Relaxed crystal structures

LiTl2AlF6 (Fm-3m), relaxed in r2SCAN+rVV10:
{"group": "Fm-3m", "cell": {"a": 8.079}, "sites": [["Tl", "8c", 0.25, 0.25, 0.25], ["Li", "4b", 0.5, 0.5, 0.5], ["Al", "4a", 0, 0, 0], ["F", "24e", 0.227, 0, 0]]}
